Relaxed structures from a DFT study of Al on Ru's site in a stack of amorphous HfO2 between Ru(0001) electrodes

They can include metastable forms and reference structures, such as a clean host or a free molecule. Learned potentials proposed many of the starting structures, and made any amorphous part.

A periodic cell (AlHf43O86Ru74), relaxed in r2SCAN:
204
Lattice="9.7515 0 0 0.3751 9.7442 0 0.8912 0.2495 27.3937" pbc="T T T"
Ru 9.464 0.333 0.031
Ru 2.312 0.971 0.039
Ru 7.568 2.293 0.035
Ru 5.754 4.181 0.009
Ru 9.074 7.409 0.019
Ru 1.928 8.132 0.009
Ru 0.401 2.839 0.11
Ru 8.307 4.814 0.056
Ru 3.83 0.506 2.044
Ru 6.44 1.154 2.029
Ru 4.57 3.111 2.031
Ru 2.702 5.08 1.991
Ru 5.317 5.736 1.993
Ru 7.933 6.354 2.039
Ru 0.823 6.999 2.026
Ru 3.458 7.655 2.001
Ru 6.09 8.31 1.989
Ru 9.069 1.799 2.118
Ru 1.944 2.456 2.141
Ru 7.207 3.744 2.124
Ru 9.833 4.413 2.107
Ru 8.683 8.953 2.058
Ru 1.58 9.603 2.058
Ru 9.428 0.276 4.203
Ru 2.348 0.932 4.193
Ru 4.955 1.58 4.183
Ru 7.571 2.223 4.212
Ru 0.442 2.893 4.221
Ru 3.066 3.6 4.184
Ru 5.692 4.234 4.162
Ru 8.331 4.855 4.207
Ru 1.234 5.505 4.177
Ru 3.824 6.143 4.152
Ru 6.444 6.799 4.188
Ru 9.073 7.455 4.179
Ru 1.953 8.09 4.212
Ru 4.592 8.749 4.163
Ru 7.201 9.382 4.204
Ru 3.812 0.482 6.347
Ru 1.957 2.458 6.31
Ru 4.574 3.12 6.265
Ru 7.172 3.748 6.303
Ru 9.83 4.42 6.342
Ru 7.961 6.338 6.343
Ru 0.803 7.003 6.32
Ru 3.477 7.652 6.282
Ru 1.546 9.637 6.314
Ru 6.444 1.153 6.351
Ru 9.075 1.789 6.373
Ru 2.702 5.096 6.366
Ru 5.312 5.721 6.368
Ru 6.042 8.314 6.364
Ru 8.694 8.957 6.398
Ru 3.141 3.544 8.3
Al 1.947 8.135 8.288
Ru 4.945 1.666 8.357
Ru 7.53 2.249 8.376
Ru 0.525 2.884 8.372
Ru 5.65 4.2 8.363
Ru 8.318 4.761 8.36
Ru 6.512 6.797 8.418
Ru 9.032 7.382 8.418
Ru 4.535 8.759 8.446
Ru 7.092 9.458 8.446
Ru 9.392 0.265 8.513
Ru 2.344 1.014 8.453
Ru 1.201 5.491 8.488
Ru 3.833 6.123 8.547
O 1.611 2.093 10.16
O 8.753 3.498 10.253
O 7.648 7.086 10.321
O 6.477 0.27 10.549
O 1.253 5.263 10.639
O 9.207 0.182 10.805
O 3.708 5.862 10.799
Hf 8.902 5.494 10.97
Hf 2.142 7.228 11.013
Hf 2.763 3.736 11.129
Hf 5.679 6.268 11.093
Hf 4.507 0.194 11.182
Hf 9.665 2.061 11.291
Hf 8.122 8.731 11.546
O 4.088 2.138 11.581
O 6.998 4.892 11.623
O 9.916 7.354 11.66
O 2.996 8.995 11.694
O 5.833 8.138 11.858
O 1.222 3.208 12.317
O 3.519 4.21 12.933
O 9.189 4.905 12.957
O 2.25 6.908 13.081
O 5.358 6.033 13.18
O 7.978 7.079 13.152
O 4.486 0.297 13.336
O 9.16 1.772 13.336
O 7.618 9.503 13.399
Hf 4.383 2.447 13.733
O 6.25 3.073 13.704
Hf 7.217 4.779 13.721
Hf 10.018 6.645 13.764
Hf 2.843 9.306 13.786
O 2.264 1.558 13.911
Hf 6.195 7.935 13.936
Hf 3.587 5.825 14.309
Hf 0.826 2.953 14.354
O 10.475 8.737 14.37
O 1.48 4.998 14.594
O 4.236 7.909 14.585
Hf 8.39 0.607 14.833
O 6.754 6.167 15.19
O 8.622 3.904 15.257
O 4.252 4.213 15.297
O 4.379 1.608 15.696
O 9.552 6.614 15.802
O 6.43 8.67 15.877
O 2.689 9.465 15.878
O 9.882 1.559 15.973
O 7.291 1.551 16.211
O 2.59 6.757 16.158
O 1.932 3.127 16.271
Hf 1.128 8.336 16.529
O 8.856 8.938 16.469
Hf 4.661 9.476 16.486
Hf 1.337 5.121 16.674
Hf 7.599 7.078 16.756
Hf 4.031 3.164 16.973
Hf 7.956 3.38 17.055
O 5.94 3.581 17.703
O 5.335 6.525 17.67
Hf 0.996 1.934 17.835
O 3.084 4.794 17.838
O 9.926 3.942 17.94
O 7.857 5.369 17.857
Hf 7.466 0.285 17.953
O 5.501 0.671 17.988
O 1.016 6.685 18.074
O 3.875 8.78 18.163
O 1.063 9.621 18.171
O 3.019 1.804 18.265
Hf 3.35 6.817 18.37
O 8.512 1.97 18.483
O 7.494 8.115 18.514
Hf 6.019 5.21 18.989
Hf 4.337 0.79 19.663
Hf 9.601 5.514 19.705
O 4.31 6.05 20.042
O 2.439 7.577 20.044
O 8.63 9.761 20.067
O 7.351 6.149 20.228
Hf 1.032 9.015 20.208
O 1.558 4.831 20.302
O 10.415 1.583 20.395
O 8.474 3.949 20.374
O 9.519 7.437 20.448
O 5.549 8.761 20.408
O 6.156 1.456 20.631
O 5.636 4.077 20.655
Hf 7.471 8.115 20.702
Hf 8.343 2.003 20.814
O 3.208 9.736 20.792
O 3.61 2.476 20.877
Hf 3.23 4.561 21.297
Hf 4.026 7.782 21.383
Hf 7.037 5.036 21.98
Hf 2.013 1.451 22.066
Hf 5.331 2.434 22.229
O 5.906 6.861 22.177
O 1.234 9.294 22.216
O 2.959 6.244 22.421
O 7.318 3.038 22.459
O 8.892 5.679 22.479
O 8.888 1.297 22.749
O 2.02 3.452 22.698
O 7.717 8.602 22.738
O 4.769 4.256 22.926
O 3.977 1.165 22.995
O 4.076 8.35 23.362
Hf 9.436 9.12 23.577
O 6.956 5.343 24.094
O 10.383 7.413 24.075
Hf 6.184 7.475 24.127
O 1.717 1.287 24.156
Hf 2.651 6.91 24.297
Hf 7.993 2.236 24.372
O 5.987 2.368 24.428
Hf 9.134 5.8 24.425
O 9.363 3.688 24.471
Hf 3.545 0.249 24.748
Hf 1.646 3.262 24.713
Hf 5.334 4.301 24.946
O 4.6 6.311 25.037
O 1.602 5.341 25.061
O 8.461 0.431 25.186
O 7.944 7.382 25.172
O 5.687 9.107 25.243
O 3.559 3.487 25.306
O 2.626 8.596 25.397
Ru 2.006 5.682 27.316
Ru 4.71 6.368 27.276
Ru 7.426 7.032 27.275
Ru 5.503 9.024 27.326
Ru 8.154 9.703 27.32
Ru 5.862 1.882 27.352
Ru 3.882 3.745 27.383
